Relaxed structures: P63/mmc Ti2InN(0001) on P-6m2 InSe(0001)

7 cells of Ti2InN(0001) on 4 of InSe(0001), with [1-540] along [11-20]; the film is strained by −0.7% and −0.7% in the plane and +0.6% along its normal. The learned potential PET-MAD placed the film on the substrate, for up to three pairs of terminations. DFT then relaxed up to 6 Å on each side of the interface, with the rest of the substrate held and the rest of the film rigid, and the same atoms of each slab alone.

The interface (46 In, 14 N, 32 Se and 28 Ti atoms), relaxed in r2SCAN+rVV10:
120
Lattice="8.0519 0 0 -4.026 6.9732 0 0 0 57.6" pbc="T T F"
Se 0.005 0.007 6.902
Se 4.031 0.007 6.902
Se -2.008 3.493 6.902
Se 2.018 3.493 6.902
In 0.005 2.331 8.173
In 4.031 2.331 8.173
In -2.008 5.817 8.173
In 2.018 5.817 8.173
In 0 2.324 10.963
In 4.026 2.324 10.963
In -2.013 5.811 10.963
In 2.013 5.811 10.963
Se 0 0 12.231
Se 4.026 0 12.231
Se -2.013 3.487 12.231
Se 2.013 3.487 12.231
Se 2.013 1.162 15.352
Se 6.039 1.162 15.352
Se 0 4.649 15.352
Se 4.026 4.649 15.352
In 0 0 16.62
In 4.026 0 16.62
In -2.013 3.487 16.62
In 2.013 3.487 16.62
In 0 0 19.408
In 4.026 0 19.408
In -2.013 3.487 19.408
In 2.013 3.487 19.408
Se 2.013 1.162 20.676
Se 6.039 1.162 20.676
Se 0 4.649 20.676
Se 4.026 4.649 20.676
Se 0 0 23.798
Se 4.026 0 23.798
Se -2.013 3.487 23.798
Se 2.013 3.487 23.798
In 0 2.324 25.065
In 4.026 2.324 25.065
In -2.013 5.811 25.065
In 2.013 5.811 25.065
In 0 2.324 27.854
In 4.026 2.324 27.854
In -2.013 5.811 27.854
In 2.013 5.811 27.854
Se 0 0 29.121
Se 4.026 0 29.121
Se -2.013 3.487 29.121
Se 2.013 3.487 29.121
Se 2.013 1.162 32.243
Se 6.039 1.162 32.243
Se 0 4.649 32.243
Se 4.026 4.649 32.243
In 0.058 6.875 33.523
In -4.004 6.972 33.519
In -2.03 3.518 33.574
In 1.94 3.597 33.596
In 3.722 2.13 35.157
In 1.093 5.6 36.283
In -1.657 4.367 36.433
In 3.981 6.809 36.461
Se 2.792 0.468 37.246
Se 5.768 1.539 37.21
Se 0.61 2.664 37.195
Se 3.554 3.862 37.276
Ti 4.564 0.276 39.048
Ti 2.317 2.326 39.024
Ti -0.01 4.283 39.049
Ti -0.572 1.311 39.062
Ti 5.193 3.289 39.086
Ti 2.865 5.333 39.104
Ti -2.334 6.264 39.103
N 1.156 0.966 40.197
N 4.037 1.958 40.192
N -1.133 2.959 40.212
N 1.713 3.98 40.193
N 4.582 4.951 40.227
N -0.597 5.935 40.202
N 2.285 6.959 40.213
Ti 2.877 0.636 41.307
Ti 5.757 1.627 41.312
Ti 0.59 2.632 41.301
Ti 3.433 3.619 41.304
Ti -1.737 4.612 41.322
Ti 1.121 5.629 41.313
Ti 4.021 6.627 41.328
In 4.593 0.303 43.706
In -0.584 1.3 43.706
In 2.292 2.296 43.706
In 5.168 3.292 43.706
In -0.008 4.288 43.706
In 2.867 5.284 43.706
In -2.309 6.28 43.706
Ti 2.865 0.629 46.067
Ti 5.74 1.625 46.067
Ti 0.564 2.622 46.067
Ti 3.44 3.618 46.067
Ti -1.736 4.614 46.067
Ti 1.139 5.61 46.067
Ti 4.015 6.606 46.067
N 1.139 0.961 47.182
N 4.015 1.957 47.182
N -1.161 2.953 47.182
N 1.714 3.949 47.182
N 4.59 4.945 47.182
N -0.586 5.941 47.182
N 2.289 6.938 47.182
Ti 4.591 0.294 48.3
Ti -0.585 1.29 48.3
Ti 2.29 2.287 48.3
Ti 5.166 3.283 48.3
Ti -0.01 4.279 48.3
Ti 2.865 5.275 48.3
Ti -2.311 6.271 48.3
In 2.871 0.612 50.755
In 5.747 1.608 50.755
In 0.57 2.604 50.755
In 3.446 3.6 50.755
In -1.73 4.596 50.755
In 1.145 5.593 50.755
In 4.021 6.589 50.755

The strained slab of P63/mmc Ti2InN(0001) alone (14 In, 14 N and 28 Ti atoms), relaxed in r2SCAN+rVV10:
56
Lattice="8.0519 0 0 -4.026 6.9732 0 0 0 25.6" pbc="T T F"
Ti 4.593 0.301 6.946
Ti -0.583 1.297 6.946
Ti 2.293 2.293 6.946
Ti 5.169 3.289 6.946
Ti -0.007 4.286 6.947
Ti 2.868 5.282 6.946
Ti -2.308 6.278 6.946
N 1.151 0.958 8.054
N 4.027 1.954 8.054
N -1.15 2.95 8.054
N 1.726 3.946 8.054
N 4.602 4.942 8.054
N -0.575 5.939 8.054
N 2.301 6.935 8.054
Ti 2.882 0.623 9.169
Ti 5.758 1.62 9.169
Ti 0.582 2.616 9.169
Ti 3.457 3.612 9.169
Ti -1.719 4.608 9.169
Ti 1.157 5.604 9.169
Ti 4.033 6.601 9.169
In 4.599 0.299 11.563
In -0.577 1.295 11.563
In 2.299 2.291 11.563
In 5.174 3.287 11.563
In -0.002 4.284 11.563
In 2.874 5.28 11.563
In -2.303 6.276 11.563
Ti 2.871 0.625 13.925
Ti 5.747 1.621 13.925
Ti 0.571 2.617 13.925
Ti 3.446 3.613 13.925
Ti -1.73 4.61 13.925
Ti 1.146 5.606 13.925
Ti 4.021 6.602 13.925
N 1.146 0.956 15.04
N 4.021 1.953 15.04
N -1.155 2.949 15.04
N 1.721 3.945 15.04
N 4.596 4.941 15.04
N -0.58 5.937 15.04
N 2.296 6.933 15.04
Ti 4.597 0.29 16.157
Ti -0.579 1.286 16.157
Ti 2.297 2.282 16.157
Ti 5.172 3.278 16.157
Ti -0.004 4.275 16.157
Ti 2.872 5.271 16.157
Ti -2.304 6.267 16.157
In 2.877 0.607 18.612
In 5.753 1.604 18.612
In 0.577 2.6 18.612
In 3.452 3.596 18.612
In -1.724 4.592 18.612
In 1.152 5.588 18.612
In 4.027 6.584 18.612
